Relaxed structures from a DFT study of SiH2(NEt2)2 adsorbed on 4H-SiC(0001), with one OH on each top Si atom

They can include metastable forms and reference structures, such as a clean host or a free molecule. Learned potentials proposed many of the starting structures, and made any amorphous part.

A slab (C96H66N2O22Si89), relaxed in r2SCAN+rVV10 with the first 66 atoms held:
275
Lattice="14.0911 0 0 -4.026 12.7843 0 0 0 35" pbc="T T F"
H 0 0 5
H 3.02 0.581 5
H 6.039 1.162 5
H 9.059 1.743 5
H 12.078 2.324 5
H 1.007 2.905 5
H 4.026 3.486 5
H 7.046 4.067 5
H 10.065 4.649 5
H -1.006 5.23 5
H 2.013 5.811 5
H 5.033 6.392 5
H 8.052 6.973 5
H 11.072 7.554 5
H 0 8.135 5
H 3.02 8.716 5
H 6.039 9.297 5
H 9.059 9.879 5
H -2.013 10.46 5
H 1.007 11.041 5
H 4.026 11.622 5
H 7.046 12.203 5
C 0 0 6.098
C 3.019 0.581 6.098
C 6.039 1.162 6.098
C 9.059 1.743 6.098
C 12.078 2.324 6.098
C 1.006 2.906 6.098
C 4.026 3.487 6.098
C 7.045 4.068 6.098
C 10.065 4.649 6.098
C -1.006 5.23 6.098
C 2.013 5.811 6.098
C 5.032 6.392 6.098
C 8.052 6.973 6.098
C 11.072 7.554 6.098
C 0 8.136 6.098
C 3.019 8.717 6.098
C 6.039 9.298 6.098
C 9.059 9.879 6.098
C -2.013 10.46 6.098
C 1.006 11.041 6.098
C 4.026 11.622 6.098
C 7.045 12.203 6.098
Si 9.394 0 6.729
Si 12.414 0.581 6.729
Si 1.342 1.162 6.729
Si 4.362 1.743 6.729
Si 7.381 2.324 6.729
Si 10.4 2.906 6.729
Si -0.671 3.487 6.729
Si 2.349 4.068 6.729
Si 5.368 4.649 6.729
Si 8.387 5.23 6.729
Si 11.407 5.811 6.729
Si 0.336 6.392 6.729
Si 3.355 6.973 6.729
Si 6.375 7.554 6.729
Si 9.394 8.136 6.729
Si -1.677 8.717 6.729
Si 1.342 9.298 6.729
Si 4.362 9.879 6.729
Si 7.381 10.46 6.729
Si 10.4 11.041 6.729
Si -0.671 11.622 6.729
Si 2.349 12.203 6.729
C 9.395 -0.001 8.617
C 12.413 0.582 8.617
C 1.343 1.161 8.617
C 4.361 1.744 8.617
C 7.381 2.324 8.617
C 10.4 2.906 8.617
C -0.67 3.486 8.617
C 2.348 4.069 8.617
C 5.369 4.648 8.617
C 8.387 5.231 8.617
C 11.408 5.81 8.617
C 0.335 6.393 8.617
C 3.356 6.972 8.617
C 6.374 7.555 8.617
C 9.394 8.135 8.617
C -1.678 8.717 8.617
C 1.343 9.297 8.617
C 4.361 9.88 8.617
C 7.382 10.459 8.617
C 10.4 11.042 8.617
C -0.67 11.621 8.617
C 2.348 12.204 8.617
Si -0.001 0.001 9.246
Si 3.02 0.58 9.246
Si 6.038 1.163 9.246
Si 9.059 1.742 9.246
Si 12.077 2.326 9.246
Si 1.007 2.904 9.246
Si 4.025 3.487 9.246
Si 7.046 4.066 9.246
Si 10.064 4.65 9.246
Si -1.006 5.228 9.245
Si 2.012 5.812 9.246
Si 5.033 6.391 9.246
Si 8.051 6.974 9.246
Si 11.072 7.553 9.245
Si -0.001 8.137 9.245
Si 3.02 8.715 9.245
Si 6.038 9.299 9.245
Si 9.059 9.877 9.245
Si -2.014 10.461 9.245
Si 1.007 11.04 9.246
Si 4.025 11.623 9.245
Si 7.046 12.202 9.245
C 14.089 0.003 11.129
C 3.023 0.577 11.129
C 6.036 1.165 11.129
C 9.061 1.74 11.129
C 12.076 2.328 11.129
C 1.01 2.902 11.129
C 4.024 3.489 11.129
C 7.048 4.064 11.129
C 10.062 4.652 11.129
C -1.003 5.226 11.128
C 2.011 5.814 11.129
C 5.036 6.388 11.129
C 8.05 6.976 11.129
C 11.075 7.551 11.129
C -0.002 8.139 11.128
C 3.023 8.713 11.128
C 6.036 9.3 11.129
C 9.061 9.875 11.128
C -2.015 10.463 11.128
C 1.01 11.037 11.129
C 4.023 11.625 11.128
C 7.049 12.2 11.128
Si 7.712 0.585 11.764
Si 10.74 1.157 11.764
Si -0.34 1.747 11.765
Si 2.688 2.319 11.765
Si 5.699 2.909 11.765
Si 8.726 3.481 11.764
Si 11.738 4.072 11.765
Si 0.675 4.643 11.765
Si 3.687 5.234 11.764
Si 6.714 5.806 11.766
Si 9.725 6.396 11.765
Si -1.337 6.968 11.762
Si 1.674 7.558 11.764
Si 4.701 8.13 11.763
Si 7.712 8.72 11.764
Si 10.74 9.293 11.763
Si -0.34 9.883 11.764
Si 2.688 10.454 11.764
Si 5.699 11.046 11.762
Si 8.727 11.617 11.763
Si -2.353 12.207 11.764
Si 0.675 12.779 11.765
C 7.701 0.589 13.656
C 10.742 1.147 13.655
C -0.35 1.751 13.657
C 2.69 2.308 13.656
C 5.689 2.914 13.657
C 8.729 3.47 13.655
C 11.728 4.076 13.657
C 0.677 4.632 13.657
C 3.676 5.237 13.655
C 6.717 5.795 13.658
C 9.715 6.4 13.657
C -1.334 6.956 13.651
C 1.664 7.562 13.655
C 4.703 8.118 13.654
C 7.701 8.725 13.657
C 10.742 9.282 13.654
C -0.35 9.886 13.656
C 2.69 10.443 13.655
C 5.688 11.051 13.653
C 8.73 11.606 13.654
C -2.363 12.211 13.656
C 0.677 12.767 13.657
Si 14.07 0.005 14.265
Si 3.023 0.558 14.265
Si 6.017 1.168 14.266
Si 9.062 1.72 14.265
Si 12.057 2.33 14.266
Si 1.01 2.882 14.266
Si 4.004 3.492 14.266
Si 7.049 4.045 14.267
Si 10.042 4.654 14.266
Si -1.003 5.208 14.265
Si 1.992 5.816 14.265
Si 5.036 6.369 14.266
Si 8.031 6.981 14.268
Si 11.078 7.532 14.258
Si -0.021 8.14 14.262
Si 3.023 8.693 14.265
Si 6.015 9.306 14.259
Si 9.062 9.856 14.264
Si -2.035 10.466 14.265
Si 1.01 11.017 14.266
Si 4.004 11.629 14.264
Si 7.05 12.181 14.262
O 2.992 0.432 15.914
O 5.891 1.157 15.915
O 9.033 1.593 15.914
O 11.93 2.319 15.915
O 0.98 2.758 15.914
O 3.877 3.482 15.914
O 7.021 3.921 15.916
O 9.904 4.629 15.913
O -1.033 5.087 15.915
O 1.865 5.805 15.914
O 4.998 6.24 15.914
O 7.906 6.972 15.917
O 11.068 7.413 15.904
O -0.15 8.124 15.911
O 2.993 8.569 15.914
O 5.873 9.308 15.906
O 9.031 9.732 15.912
O -2.162 10.46 15.914
O 0.98 10.891 15.915
O 3.876 11.616 15.912
O 7.024 12.057 15.911
O 9.915 12.776 15.915
H 3.833 0.679 16.328
H 0.212 0.791 16.328
H 9.873 1.849 16.326
H 6.254 1.956 16.327
H 1.821 3.006 16.328
H 12.295 3.118 16.327
H 7.866 4.164 16.326
H 4.24 4.282 16.325
H -0.19 5.334 16.326
H 5.833 6.481 16.345
H 2.236 6.601 16.327
H -2.173 7.659 16.304
H 8.262 7.773 16.334
H 3.835 8.821 16.324
H 0.225 8.915 16.329
H 9.867 9.986 16.334
H 6.209 10.123 16.315
H 1.822 11.139 16.328
H -1.803 11.265 16.32
H 7.872 12.288 16.321
H 4.227 12.42 16.327
H 10.263 5.415 16.352
H 5.86 8.052 18.045
H 10.488 8.54 17.998
H 7.319 9.866 18.049
H 10.88 6.257 18.222
H -1.297 9.387 18.337
H 5.804 11.844 18.252
H 9.136 6.182 18.496
H 7.029 6.928 18.744
H 4.961 10.372 18.718
C 6.092 7.458 18.932
C 10.111 6.012 18.959
H -1.452 7.771 19.023
C 10.79 8.927 18.98
H 10.52 9.99 18.988
C 7.121 10.329 19.028
C 5.777 11.044 18.994
H 5.297 6.718 19.056
C -1.788 8.806 19.12
H 10.203 4.949 19.191
H 7.913 11.073 19.168
N 10.04 8.274 20.046
H 5.547 11.477 19.969
H -1.458 9.178 20.093
N 7.246 9.355 20.108
C 10.281 6.849 20.224
C 6.205 8.337 20.175
H 5.236 8.813 20.367
H 11.292 6.681 20.621
Si 8.781 9.123 20.851
H 9.592 6.49 20.993
H 6.412 7.711 21.047
H 9.302 10.499 21.051
H 8.512 8.359 22.094

A slab (C96H66N2O22Si89), relaxed in r2SCAN+rVV10 with the first 66 atoms held:
275
Lattice="14.0911 0 0 -4.026 12.7843 0 0 0 35" pbc="T T F"
H 0 0 5
H 3.02 0.581 5
H 6.039 1.162 5
H 9.059 1.743 5
H 12.078 2.324 5
H 1.007 2.905 5
H 4.026 3.486 5
H 7.046 4.067 5
H 10.065 4.649 5
H -1.006 5.23 5
H 2.013 5.811 5
H 5.033 6.392 5
H 8.052 6.973 5
H 11.072 7.554 5
H 0 8.135 5
H 3.02 8.716 5
H 6.039 9.297 5
H 9.059 9.879 5
H -2.013 10.46 5
H 1.007 11.041 5
H 4.026 11.622 5
H 7.046 12.203 5
C 0 0 6.098
C 3.019 0.581 6.098
C 6.039 1.162 6.098
C 9.059 1.743 6.098
C 12.078 2.324 6.098
C 1.006 2.906 6.098
C 4.026 3.487 6.098
C 7.045 4.068 6.098
C 10.065 4.649 6.098
C -1.006 5.23 6.098
C 2.013 5.811 6.098
C 5.032 6.392 6.098
C 8.052 6.973 6.098
C 11.072 7.554 6.098
C 0 8.136 6.098
C 3.019 8.717 6.098
C 6.039 9.298 6.098
C 9.059 9.879 6.098
C -2.013 10.46 6.098
C 1.006 11.041 6.098
C 4.026 11.622 6.098
C 7.045 12.203 6.098
Si 9.394 0 6.729
Si 12.414 0.581 6.729
Si 1.342 1.162 6.729
Si 4.362 1.743 6.729
Si 7.381 2.324 6.729
Si 10.4 2.906 6.729
Si -0.671 3.487 6.729
Si 2.349 4.068 6.729
Si 5.368 4.649 6.729
Si 8.387 5.23 6.729
Si 11.407 5.811 6.729
Si 0.336 6.392 6.729
Si 3.355 6.973 6.729
Si 6.375 7.554 6.729
Si 9.394 8.136 6.729
Si -1.677 8.717 6.729
Si 1.342 9.298 6.729
Si 4.362 9.879 6.729
Si 7.381 10.46 6.729
Si 10.4 11.041 6.729
Si -0.671 11.622 6.729
Si 2.349 12.203 6.729
C 9.395 -0.001 8.617
C 12.413 0.582 8.617
C 1.343 1.161 8.617
C 4.361 1.744 8.617
C 7.382 2.324 8.617
C 10.4 2.906 8.617
C -0.67 3.486 8.617
C 2.348 4.068 8.617
C 5.369 4.648 8.617
C 8.387 5.231 8.617
C 11.408 5.81 8.617
C 0.335 6.393 8.617
C 3.356 6.972 8.617
C 6.374 7.555 8.617
C 9.394 8.135 8.617
C -1.678 8.717 8.617
C 1.343 9.297 8.617
C 4.361 9.879 8.617
C 7.382 10.459 8.617
C 10.4 11.041 8.617
C -0.67 11.621 8.617
C 2.348 12.204 8.617
Si -0.001 0.001 9.246
Si 3.02 0.58 9.245
Si 6.038 1.163 9.246
Si 9.059 1.742 9.245
Si 12.077 2.325 9.245
Si 1.007 2.904 9.245
Si 4.025 3.487 9.245
Si 7.046 4.066 9.246
Si 10.064 4.649 9.245
Si -1.006 5.229 9.245
Si 2.012 5.812 9.245
Si 5.033 6.391 9.246
Si 8.05 6.974 9.245
Si 11.072 7.553 9.245
Si -0.001 8.136 9.245
Si 3.02 8.715 9.246
Si 6.038 9.298 9.246
Si 9.059 9.877 9.246
Si -2.014 10.46 9.245
Si 1.007 11.039 9.246
Si 4.025 11.623 9.246
Si 7.046 12.202 9.246
C 14.089 0.002 11.129
C 3.023 0.577 11.128
C 6.037 1.165 11.129
C 9.062 1.739 11.129
C 12.076 2.327 11.129
C 1.01 2.901 11.128
C 4.024 3.489 11.129
C 7.049 4.064 11.129
C 10.063 4.651 11.128
C -1.004 5.226 11.128
C 2.011 5.813 11.128
C 5.036 6.388 11.129
C 8.049 6.976 11.128
C 11.074 7.551 11.128
C -0.002 8.138 11.129
C 3.023 8.712 11.129
C 6.037 9.3 11.129
C 9.062 9.875 11.129
C -2.015 10.462 11.129
C 1.01 11.037 11.129
C 4.024 11.624 11.129
C 7.049 12.199 11.129
Si 7.713 0.585 11.764
Si 10.74 1.157 11.764
Si -0.339 1.747 11.764
Si 2.688 2.318 11.763
Si 5.7 2.909 11.764
Si 8.727 3.481 11.764
Si 11.739 4.072 11.764
Si 0.675 4.643 11.762
Si 3.687 5.233 11.764
Si 6.714 5.806 11.765
Si 9.725 6.395 11.762
Si -1.338 6.968 11.763
Si 1.674 7.557 11.764
Si 4.701 8.13 11.765
Si 7.713 8.72 11.764
Si 10.74 9.292 11.764
Si -0.339 9.882 11.765
Si 2.689 10.454 11.764
Si 5.7 11.044 11.764
Si 8.727 11.617 11.764
Si -2.352 12.207 11.763
Si 0.675 12.779 11.763
C 7.702 0.588 13.656
C 10.742 1.145 13.655
C -0.35 1.75 13.656
C 2.691 2.307 13.655
C 5.689 2.913 13.656
C 8.73 3.47 13.656
C 11.729 4.076 13.656
C 0.677 4.631 13.652
C 3.676 5.237 13.655
C 6.716 5.794 13.657
C 9.714 6.398 13.652
C -1.335 6.958 13.654
C 1.664 7.561 13.656
C 4.704 8.118 13.658
C 7.703 8.724 13.656
C 10.743 9.281 13.655
C -0.349 9.886 13.657
C 2.692 10.443 13.654
C 5.69 11.048 13.656
C 8.73 11.605 13.656
C -2.362 12.21 13.655
C 0.678 12.768 13.654
Si 14.071 0.005 14.264
Si 3.024 0.557 14.264
Si 6.018 1.167 14.265
Si 9.062 1.72 14.265
Si 12.056 2.33 14.264
Si 1.011 2.882 14.262
Si 4.005 3.492 14.265
Si 7.05 4.045 14.265
Si 10.044 4.654 14.265
Si -1.002 5.208 14.263
Si 1.992 5.815 14.263
Si 5.035 6.369 14.266
Si 8.031 6.978 14.265
Si 11.074 7.53 14.259
Si -0.019 8.14 14.266
Si 3.023 8.693 14.268
Si 6.018 9.303 14.266
Si 9.062 9.855 14.265
Si -2.033 10.464 14.264
Si 1.012 11.019 14.263
Si 4.005 11.627 14.265
Si 7.049 12.18 14.265
O 2.992 0.43 15.913
O 5.89 1.156 15.913
O 9.035 1.597 15.914
O 11.923 2.313 15.912
O 0.99 2.756 15.912
O 3.877 3.48 15.914
O 7.022 3.92 15.914
O 9.921 4.648 15.915
O -1.025 5.093 15.913
O 1.854 5.777 15.908
O 5.004 6.242 15.914
O 7.908 6.97 15.914
O 11.034 7.401 15.906
O -0.146 8.113 15.912
O 2.985 8.573 15.914
O 5.894 9.293 15.915
O 9.035 9.733 15.915
O -2.161 10.464 15.915
O 0.985 10.903 15.91
O 3.88 11.618 15.914
O 7.021 12.058 15.914
O 9.924 12.781 15.914
H 3.839 0.663 16.326
H 0.236 0.793 16.319
H 9.881 1.839 16.323
H 6.251 1.957 16.325
H 1.839 3.001 16.315
H 12.283 3.107 16.337
H 7.865 4.165 16.325
H 4.235 4.282 16.326
H -0.173 5.334 16.312
H 10.275 5.456 16.318
H 5.843 6.493 16.331
H -2.218 7.643 16.329
H 8.268 7.773 16.321
H 3.823 8.818 16.336
H 9.878 9.983 16.324
H 6.257 10.093 16.326
H 1.826 11.154 16.323
H -1.813 11.28 16.31
H 7.862 12.309 16.326
H 4.245 12.418 16.324
H 2.195 6.563 16.362
H 0.261 8.873 16.355
H -0.502 2.645 18.138
H -1.91 8.613 18.133
H 0.959 4.604 18.25
H -1.458 6.913 18.162
H -0.576 10.404 18.181
H 12.579 4.077 18.426
H 1.51 6.844 18.4
C -1.707 7.766 18.804
H 1.061 10.173 18.794
C -0.742 3.431 18.856
H 10.286 7.249 18.926
C 0.038 10.425 19.084
C 0.512 4.235 19.178
H 0.033 11.449 19.467
H 1.26 3.566 19.627
C 11.128 7.431 19.599
N -0.552 8.069 19.64
H 12.932 2.953 19.744
Si 0.77 6.981 19.687
N 0.258 5.386 20.034
C -0.475 9.438 20.128
H 11.29 6.538 20.205
H 10.852 8.249 20.268
H -1.466 9.75 20.48
H 1.672 7.572 20.717
H 0.181 9.457 21.002
H -1.359 4.669 21.183
C -0.365 5.114 21.324
H 0.592 3.222 21.812
H -0.541 6.076 21.816
C 0.467 4.22 22.235
H 1.459 4.648 22.391
H -0.02 4.108 23.205

A slab (C96H66N2O22Si89), relaxed in r2SCAN+rVV10 with the first 66 atoms held:
275
Lattice="14.0911 0 0 -4.026 12.7843 0 0 0 35" pbc="T T F"
H 0 0 5
H 3.02 0.581 5
H 6.039 1.162 5
H 9.059 1.743 5
H 12.078 2.324 5
H 1.007 2.905 5
H 4.026 3.486 5
H 7.046 4.067 5
H 10.065 4.649 5
H -1.006 5.23 5
H 2.013 5.811 5
H 5.033 6.392 5
H 8.052 6.973 5
H 11.072 7.554 5
H 0 8.135 5
H 3.02 8.716 5
H 6.039 9.297 5
H 9.059 9.879 5
H -2.013 10.46 5
H 1.007 11.041 5
H 4.026 11.622 5
H 7.046 12.203 5
C 0 0 6.098
C 3.019 0.581 6.098
C 6.039 1.162 6.098
C 9.059 1.743 6.098
C 12.078 2.324 6.098
C 1.006 2.906 6.098
C 4.026 3.487 6.098
C 7.045 4.068 6.098
C 10.065 4.649 6.098
C -1.006 5.23 6.098
C 2.013 5.811 6.098
C 5.032 6.392 6.098
C 8.052 6.973 6.098
C 11.072 7.554 6.098
C 0 8.136 6.098
C 3.019 8.717 6.098
C 6.039 9.298 6.098
C 9.059 9.879 6.098
C -2.013 10.46 6.098
C 1.006 11.041 6.098
C 4.026 11.622 6.098
C 7.045 12.203 6.098
Si 9.394 0 6.729
Si 12.414 0.581 6.729
Si 1.342 1.162 6.729
Si 4.362 1.743 6.729
Si 7.381 2.324 6.729
Si 10.4 2.906 6.729
Si -0.671 3.487 6.729
Si 2.349 4.068 6.729
Si 5.368 4.649 6.729
Si 8.387 5.23 6.729
Si 11.407 5.811 6.729
Si 0.336 6.392 6.729
Si 3.355 6.973 6.729
Si 6.375 7.554 6.729
Si 9.394 8.136 6.729
Si -1.677 8.717 6.729
Si 1.342 9.298 6.729
Si 4.362 9.879 6.729
Si 7.381 10.46 6.729
Si 10.4 11.041 6.729
Si -0.671 11.622 6.729
Si 2.349 12.203 6.729
C 9.395 -0.001 8.617
C 12.413 0.582 8.617
C 1.343 1.161 8.617
C 4.361 1.744 8.617
C 7.382 2.323 8.617
C 10.4 2.906 8.617
C -0.67 3.486 8.617
C 2.348 4.068 8.617
C 5.369 4.648 8.617
C 8.387 5.231 8.617
C 11.408 5.81 8.616
C 0.335 6.393 8.617
C 3.356 6.972 8.617
C 6.374 7.555 8.617
C 9.395 8.135 8.616
C -1.678 8.717 8.617
C 1.343 9.297 8.617
C 4.361 9.88 8.617
C 7.382 10.459 8.617
C 10.4 11.042 8.617
C -0.67 11.621 8.617
C 2.348 12.204 8.617
Si -0.001 0.001 9.246
Si 3.021 0.579 9.246
Si 6.038 1.163 9.246
Si 9.06 1.742 9.246
Si 12.077 2.325 9.245
Si 1.008 2.904 9.245
Si 4.025 3.487 9.245
Si 7.046 4.066 9.245
Si 10.064 4.649 9.245
Si -1.006 5.228 9.245
Si 2.012 5.812 9.245
Si 5.033 6.391 9.245
Si 8.051 6.974 9.245
Si 11.072 7.553 9.244
Si -0.001 8.136 9.245
Si 3.021 8.715 9.245
Si 6.038 9.298 9.246
Si 9.059 9.877 9.245
Si -2.014 10.461 9.246
Si 1.008 11.039 9.246
Si 4.025 11.623 9.246
Si 7.047 12.202 9.246
C -0.002 0.002 11.129
C 3.023 0.577 11.129
C 6.037 1.164 11.129
C 9.062 1.739 11.129
C 12.077 2.326 11.129
C 1.01 2.901 11.128
C 4.024 3.488 11.128
C 7.049 4.064 11.129
C 10.063 4.65 11.127
C -1.003 5.226 11.127
C 2.011 5.813 11.128
C 5.036 6.388 11.128
C 8.049 6.976 11.127
C 11.074 7.55 11.127
C -0.002 8.138 11.128
C 3.023 8.713 11.128
C 6.037 9.3 11.129
C 9.062 9.875 11.129
C -2.015 10.462 11.129
C 1.01 11.037 11.129
C 4.024 11.624 11.129
C 7.049 12.199 11.129
Si 7.713 0.584 11.764
Si 10.741 1.157 11.764
Si -0.339 1.747 11.765
Si 2.689 2.318 11.764
Si 5.7 2.909 11.764
Si 8.727 3.481 11.764
Si 11.739 4.071 11.763
Si 0.675 4.643 11.762
Si 3.687 5.233 11.763
Si 6.714 5.805 11.764
Si 9.725 6.395 11.761
Si -1.338 6.968 11.761
Si 1.674 7.557 11.763
Si 4.701 8.13 11.764
Si 7.713 8.72 11.764
Si 10.74 9.292 11.763
Si -0.338 9.882 11.765
Si 2.689 10.454 11.764
Si 5.7 11.044 11.764
Si 8.728 11.617 11.764
Si -2.352 12.206 11.765
Si 0.676 12.778 11.764
C 9.713 6.398 13.65
C 7.703 0.588 13.656
C 10.744 1.146 13.656
C -0.349 1.75 13.657
C 2.692 2.306 13.656
C 5.69 2.913 13.656
C 8.73 3.469 13.655
C 11.729 4.075 13.655
C 0.677 4.631 13.652
C 3.677 5.236 13.654
C 6.717 5.794 13.656
C -1.336 6.957 13.65
C 1.664 7.561 13.654
C 4.704 8.118 13.656
C 7.703 8.724 13.655
C 10.743 9.28 13.655
C -0.348 9.886 13.658
C 2.692 10.443 13.654
C 5.69 11.048 13.656
C 8.73 11.605 13.656
C -2.362 12.209 13.657
C 0.679 12.767 13.655
Si 14.072 0.004 14.266
Si 3.025 0.556 14.266
Si 6.019 1.167 14.265
Si 9.063 1.72 14.265
Si 12.058 2.331 14.266
Si 1.012 2.883 14.263
Si 4.006 3.492 14.265
Si 7.05 4.045 14.265
Si 10.044 4.654 14.263
Si -1.002 5.209 14.26
Si 1.993 5.815 14.26
Si 5.036 6.369 14.265
Si 8.031 6.978 14.263
Si 11.073 7.528 14.257
Si -0.02 8.139 14.263
Si 3.024 8.693 14.265
Si 6.019 9.303 14.266
Si 9.063 9.855 14.264
Si -2.033 10.463 14.264
Si 1.013 11.018 14.266
Si 4.006 11.627 14.264
Si 7.05 12.18 14.265
O 2.997 0.43 15.915
O 5.892 1.159 15.914
O 9.035 1.597 15.914
O 11.931 2.322 15.915
O 0.992 2.76 15.914
O 3.878 3.482 15.914
O 7.022 3.921 15.913
O 9.92 4.649 15.912
O -1.028 5.092 15.91
O 1.861 5.783 15.906
O 5.005 6.243 15.913
O 7.908 6.969 15.913
O 11.035 7.394 15.903
O -0.154 8.1 15.907
O 2.985 8.573 15.911
O 5.895 9.292 15.914
O 9.037 9.732 15.914
O -2.162 10.448 15.914
O 0.993 10.902 15.914
O 3.879 11.617 15.913
O 7.022 12.057 15.914
O 9.919 12.778 15.915
H 3.841 0.672 16.327
H 0.232 0.787 16.325
H 9.88 1.841 16.324
H 6.254 1.96 16.323
H 1.841 3.005 16.315
H 12.286 3.123 16.331
H 7.866 4.166 16.324
H 4.236 4.285 16.324
H -0.18 5.339 16.313
H 10.276 5.458 16.314
H 5.845 6.493 16.328
H -2.216 7.639 16.323
H 8.268 7.773 16.32
H 3.823 8.815 16.335
H 9.88 9.983 16.322
H 6.257 10.093 16.325
H 1.844 11.142 16.316
H -1.772 11.232 16.333
H 7.865 12.305 16.325
H 4.241 12.418 16.324
H 2.197 6.576 16.353
H 0.255 8.847 16.37
H -1.952 8.735 17.997
H -0.347 2.958 18.241
H 1.088 4.936 18.201
H -1.437 7.069 18.228
H 1.538 7.204 18.197
H -0.094 10.894 18.347
H -1.368 4.377 18.535
H -1.819 10.826 18.727
C -1.685 7.994 18.762
C -0.561 3.765 18.945
H 10.36 7.379 19.059
C 0.695 4.603 19.166
C -0.82 10.886 19.163
Si 0.875 7.385 19.516
N -0.488 8.425 19.471
H 1.477 3.964 19.601
C 11.203 7.732 19.659
H -0.755 11.836 19.697
H -0.916 3.311 19.872
N 0.475 5.787 19.985
C -0.554 9.726 20.119
H 10.882 8.637 20.178
H 11.439 6.974 20.407
H 1.806 8.067 20.458
H 0.399 9.889 20.627
H -1.325 9.726 20.903
H -1.042 5.09 21.277
C -0.051 5.561 21.326
H 0.983 3.713 21.83
H -0.212 6.541 21.788
C 0.866 4.728 22.214
H 1.856 5.183 22.277
H 0.453 4.652 23.222
